Relaxed structures: Pa-3 PtAs2(100) on Fdd2 Ba3P4(100)

3 cells of PtAs2(100) on 2 of Ba3P4(100), with [010] along [001]; the film is strained by +3.1% and +1.3% in the plane and −0.8% along its normal. The learned potential PET-MAD placed the film on the substrate, for up to three pairs of terminations. DFT then relaxed up to 6 Å on each side of the interface, with the rest of the substrate held and the rest of the film rigid, and the same atoms of each slab alone.

The interface (96 As, 36 Ba, 48 P and 48 Pt atoms), relaxed in r2SCAN+rVV10:
228
Lattice="6.1838 0 0 0 18.217 0 0 0 60.48" pbc="T T F"
P 4.902 2.938 7.457
P 1.81 12.047 7.457
P 5.081 4.742 8.588
P 1.99 13.851 8.588
Ba 2.022 3.933 8.781
Ba 5.114 13.041 8.781
Ba 5.094 7.509 9.685
Ba 2.002 16.618 9.685
Ba 4.992 1.709 10.14
Ba 1.9 10.817 10.14
P 4.453 4.696 10.865
P 1.361 13.805 10.865
P 1.821 1.351 10.996
P 4.913 10.46 10.996
P 2.807 6.134 11.372
P 5.899 15.242 11.372
P 3.121 0.003 12.198
P 0.029 9.111 12.198
Ba 0.055 5.976 13.211
Ba 3.147 15.085 13.211
Ba 0.003 0 13.304
Ba 3.095 9.108 13.304
Ba 3.145 3.077 13.382
Ba 0.053 12.185 13.382
P 6.146 9.052 14.457
P 3.054 18.161 14.457
P 0.13 3.161 14.739
P 3.222 12.27 14.739
P 4.768 7.716 15.575
P 1.676 16.824 15.575
P 1.508 4.498 15.856
P 4.6 13.606 15.856
Ba 1.599 7.631 16.932
Ba 4.691 16.739 16.932
Ba 4.641 4.554 17.01
Ba 1.549 13.663 17.01
Ba 1.599 1.478 17.087
Ba 4.691 10.586 17.087
P 1.508 4.611 18.163
P 4.6 13.719 18.163
P 4.768 1.393 18.445
P 1.676 10.501 18.445
P 0.13 5.947 19.281
P 3.222 15.056 19.281
P 6.146 0.056 19.562
P 3.054 9.165 19.562
Ba 3.145 6.032 20.638
Ba 0.053 15.14 20.638
Ba 3.095 0 20.716
Ba 0.003 9.108 20.716
Ba 0.053 3.077 20.793
Ba 3.145 12.185 20.793
P 3.054 9.052 21.869
P 6.146 18.161 21.869
P 3.222 3.161 22.15
P 0.13 12.27 22.15
P 1.676 7.716 22.987
P 4.768 16.824 22.987
P 4.6 4.498 23.268
P 1.508 13.606 23.268
Ba 1.595 16.787 24.326
Ba 1.611 4.438 24.441
Ba 4.677 7.558 24.371
Ba 4.595 13.785 24.406
Ba 4.79 1.492 24.508
Ba 1.589 10.555 24.643
P 4.687 4.55 25.54
P 1.408 13.812 25.551
P 1.777 1.525 25.828
P 4.744 10.065 26.265
P 3.355 5.887 26.677
P 0.093 15.198 26.696
P 3.133 18.206 26.664
P 3.563 11.805 26.866
P 6.156 9.032 27.689
Ba 0.331 5.715 27.766
Ba 0.219 12.25 28.132
Ba 3.223 14.711 28.145
Ba 0.424 18.111 28.251
P 3.551 0.799 28.649
Ba 2.967 9.536 28.962
Ba 3.168 3.761 29.073
P 5.403 7.781 29.449
P 3.297 17.27 29.83
As 5.711 4.596 30.921
As 0.994 1.674 30.97
As 5.609 10.797 30.971
As 0.956 13.771 31.001
As 5.479 16.745 31.035
As 0.992 7.597 31.101
Pt 1.766 5.369 31.687
Pt 4.902 8.496 31.699
Pt 1.717 11.522 31.72
Pt 1.866 17.621 31.695
Pt 4.923 2.383 31.766
Pt 4.86 14.5 31.751
As 4.147 6.079 32.229
As 2.506 3.072 32.293
As 2.52 9.228 32.269
As 4.11 12.203 32.267
As 2.498 15.214 32.297
As 4.211 0.097 32.394
As 1.028 0.097 33.962
As 5.606 3.161 34.008
As 1.021 6.179 33.98
As 5.567 9.224 33.986
As 1.013 12.275 33.99
As 5.622 15.306 34.008
Pt 1.768 2.437 34.644
Pt 4.855 5.477 34.626
Pt 1.757 8.51 34.631
Pt 4.85 11.558 34.642
Pt 1.774 14.591 34.662
Pt 4.855 17.625 34.687
As 4.125 1.742 35.328
As 2.494 4.772 35.31
As 4.121 7.804 35.311
As 2.49 10.851 35.303
As 4.138 13.878 35.312
As 2.486 16.913 35.325
As 1.043 1.756 36.934
As 5.601 4.795 36.932
As 1.043 7.828 36.934
As 5.601 10.867 36.932
As 1.043 13.9 36.934
As 5.601 16.94 36.932
Pt 4.867 2.451 37.616
Pt 1.777 5.485 37.616
Pt 4.867 8.524 37.616
Pt 1.777 11.557 37.616
Pt 4.867 14.596 37.616
Pt 1.777 17.63 37.616
As 4.136 0.105 38.296
As 2.504 3.139 38.296
As 4.136 6.177 38.296
As 2.504 9.211 38.296
As 4.136 12.249 38.296
As 2.504 15.284 38.296
As 1.042 0.107 39.905
As 5.597 3.142 39.907
As 1.042 6.179 39.905
As 5.597 9.214 39.907
As 1.042 12.252 39.905
As 5.597 15.287 39.907
Pt 1.773 2.451 40.588
Pt 4.867 5.487 40.587
Pt 1.773 8.523 40.588
Pt 4.867 11.559 40.587
Pt 1.773 14.595 40.588
Pt 4.867 17.631 40.587
As 4.135 1.76 41.271
As 2.507 4.796 41.27
As 4.135 7.832 41.271
As 2.507 10.869 41.27
As 4.135 13.905 41.271
As 2.507 16.941 41.27
As 1.043 1.756 42.879
As 5.601 4.795 42.878
As 1.043 7.828 42.879
As 5.601 10.867 42.878
As 1.043 13.9 42.879
As 5.601 16.94 42.878
Pt 4.867 2.451 43.562
Pt 1.777 5.485 43.562
Pt 4.867 8.524 43.562
Pt 1.777 11.557 43.562
Pt 4.867 14.596 43.562
Pt 1.777 17.63 43.562
As 4.136 0.105 44.241
As 2.504 3.139 44.241
As 4.136 6.177 44.241
As 2.504 9.211 44.241
As 4.136 12.249 44.241
As 2.504 15.284 44.241
As 1.042 0.107 45.851
As 5.597 3.142 45.852
As 1.042 6.179 45.851
As 5.597 9.214 45.852
As 1.042 12.252 45.851
As 5.597 15.287 45.852
Pt 1.773 2.451 46.533
Pt 4.867 5.487 46.533
Pt 1.773 8.523 46.533
Pt 4.867 11.559 46.533
Pt 1.773 14.595 46.533
Pt 4.867 17.631 46.533
As 4.135 1.76 47.216
As 2.507 4.796 47.216
As 4.135 7.832 47.216
As 2.507 10.869 47.216
As 4.135 13.905 47.216
As 2.507 16.941 47.216
As 1.027 1.738 48.829
As 5.615 4.777 48.829
As 1.027 7.81 48.829
As 5.615 10.849 48.829
As 1.027 13.882 48.829
As 5.615 16.922 48.829
Pt 4.878 2.467 49.505
Pt 1.766 5.5 49.506
Pt 4.878 8.539 49.505
Pt 1.766 11.572 49.506
Pt 4.878 14.611 49.505
Pt 1.766 17.645 49.506
As 4.126 0.136 50.109
As 2.514 3.168 50.108
As 4.126 6.208 50.109
As 2.514 9.241 50.108
As 4.126 12.281 50.109
As 2.514 15.313 50.108
As 1.025 0.085 51.912
As 5.614 3.125 51.913
As 1.025 6.158 51.912
As 5.614 9.197 51.913
As 1.025 12.23 51.912
As 5.614 15.27 51.913
Pt 1.845 2.419 52.317
Pt 4.796 5.46 52.315
Pt 1.845 8.492 52.317
Pt 4.796 11.533 52.315
Pt 1.845 14.564 52.317
Pt 4.796 17.605 52.315
As 4.049 1.605 53.043
As 2.595 4.637 53.037
As 4.049 7.677 53.043
As 2.595 10.709 53.037
As 4.049 13.749 53.043
As 2.595 16.782 53.037

The strained slab of Pa-3 PtAs2(100) alone (96 As and 48 Pt atoms), relaxed in r2SCAN+rVV10:
144
Lattice="6.1838 0 0 0 18.217 0 0 0 35.84" pbc="T T F"
As 0.947 1.361 6.96
As 5.709 4.398 6.962
As 0.947 7.434 6.96
As 5.709 10.47 6.962
As 0.947 13.506 6.96
As 5.709 16.543 6.962
Pt 4.924 2.201 7.719
Pt 1.732 5.236 7.719
Pt 4.924 8.273 7.719
Pt 1.732 11.309 7.719
Pt 4.924 14.345 7.719
Pt 1.732 17.381 7.719
As 2.516 2.907 8.098
As 4.139 5.944 8.098
As 2.516 8.979 8.098
As 4.139 12.016 8.098
As 2.516 15.051 8.098
As 4.139 18.089 8.098
As 1.034 0.101 9.837
As 5.622 3.137 9.837
As 1.034 6.174 9.837
As 5.622 9.21 9.837
As 1.034 12.246 9.837
As 5.622 15.282 9.837
Pt 1.799 2.404 10.479
Pt 4.858 5.441 10.479
Pt 1.799 8.476 10.479
Pt 4.857 11.513 10.479
Pt 1.799 14.549 10.479
Pt 4.857 17.585 10.479
As 4.138 1.702 11.153
As 2.518 4.737 11.153
As 4.138 7.774 11.153
As 2.518 10.809 11.153
As 4.138 13.846 11.153
As 2.518 16.882 11.153
As 1.049 1.716 12.778
As 5.607 4.756 12.777
As 1.049 7.789 12.778
As 5.607 10.828 12.777
As 1.049 13.861 12.778
As 5.607 16.901 12.777
Pt 4.873 2.412 13.461
Pt 1.783 5.446 13.461
Pt 4.873 8.484 13.461
Pt 1.783 11.518 13.461
Pt 4.873 14.557 13.461
Pt 1.783 17.591 13.461
As 4.142 0.065 14.141
As 2.51 3.1 14.141
As 4.142 6.138 14.141
As 2.51 9.172 14.141
As 4.142 12.21 14.141
As 2.51 15.244 14.141
As 1.049 0.068 15.75
As 1.049 6.14 15.75
As 1.049 12.212 15.75
As 5.603 3.103 15.752
As 5.603 9.175 15.752
As 5.603 15.247 15.752
Pt 1.78 2.412 16.433
Pt 4.873 5.448 16.432
Pt 1.78 8.484 16.433
Pt 4.873 11.52 16.432
Pt 1.78 14.556 16.433
Pt 4.873 17.592 16.432
As 4.141 1.721 17.116
As 2.513 4.757 17.115
As 4.141 7.793 17.116
As 2.513 10.83 17.115
As 4.141 13.866 17.116
As 2.513 16.902 17.115
As 1.049 1.716 18.724
As 5.607 4.756 18.722
As 1.049 7.789 18.724
As 5.607 10.828 18.722
As 1.049 13.861 18.724
As 5.607 16.901 18.722
Pt 4.873 2.412 19.406
Pt 1.783 5.446 19.406
Pt 4.873 8.484 19.406
Pt 1.783 11.518 19.406
Pt 4.873 14.557 19.406
Pt 1.783 17.591 19.406
As 4.142 0.065 20.086
As 2.51 3.1 20.086
As 4.142 6.138 20.086
As 2.51 9.172 20.086
As 4.142 12.21 20.086
As 2.51 15.244 20.086
As 1.049 0.068 21.695
As 5.603 3.103 21.697
As 1.049 6.14 21.695
As 5.603 9.175 21.697
As 1.049 12.212 21.695
As 5.603 15.247 21.697
Pt 1.78 2.412 22.378
Pt 4.873 5.448 22.377
Pt 1.78 8.484 22.378
Pt 4.873 11.52 22.377
Pt 1.78 14.556 22.378
Pt 4.873 17.592 22.377
As 4.141 1.721 23.061
As 2.513 4.757 23.06
As 4.141 7.793 23.061
As 2.513 10.83 23.06
As 4.141 13.866 23.061
As 2.513 16.902 23.06
As 1.034 1.698 24.674
As 5.621 4.738 24.674
As 1.034 7.771 24.674
As 5.621 10.81 24.674
As 1.034 13.843 24.674
As 5.621 16.883 24.674
Pt 4.885 2.428 25.349
Pt 4.885 8.5 25.349
Pt 4.885 14.572 25.349
Pt 1.772 5.461 25.35
Pt 1.772 11.533 25.35
Pt 1.772 17.606 25.35
As 4.132 0.097 25.953
As 2.521 3.129 25.952
As 4.132 6.169 25.953
As 2.521 9.201 25.952
As 4.132 12.242 25.953
As 2.521 15.274 25.952
As 1.032 0.046 27.756
As 5.621 3.086 27.758
As 1.032 6.119 27.756
As 5.621 9.158 27.758
As 1.032 12.191 27.756
As 5.621 15.23 27.758
Pt 1.851 2.38 28.162
Pt 4.803 5.421 28.16
Pt 1.851 8.453 28.162
Pt 4.803 11.493 28.16
Pt 1.851 14.525 28.162
Pt 4.803 17.566 28.16
As 4.056 1.565 28.888
As 2.602 4.598 28.882
As 4.056 7.638 28.888
As 2.602 10.67 28.882
As 4.056 13.71 28.888
As 2.602 16.743 28.882
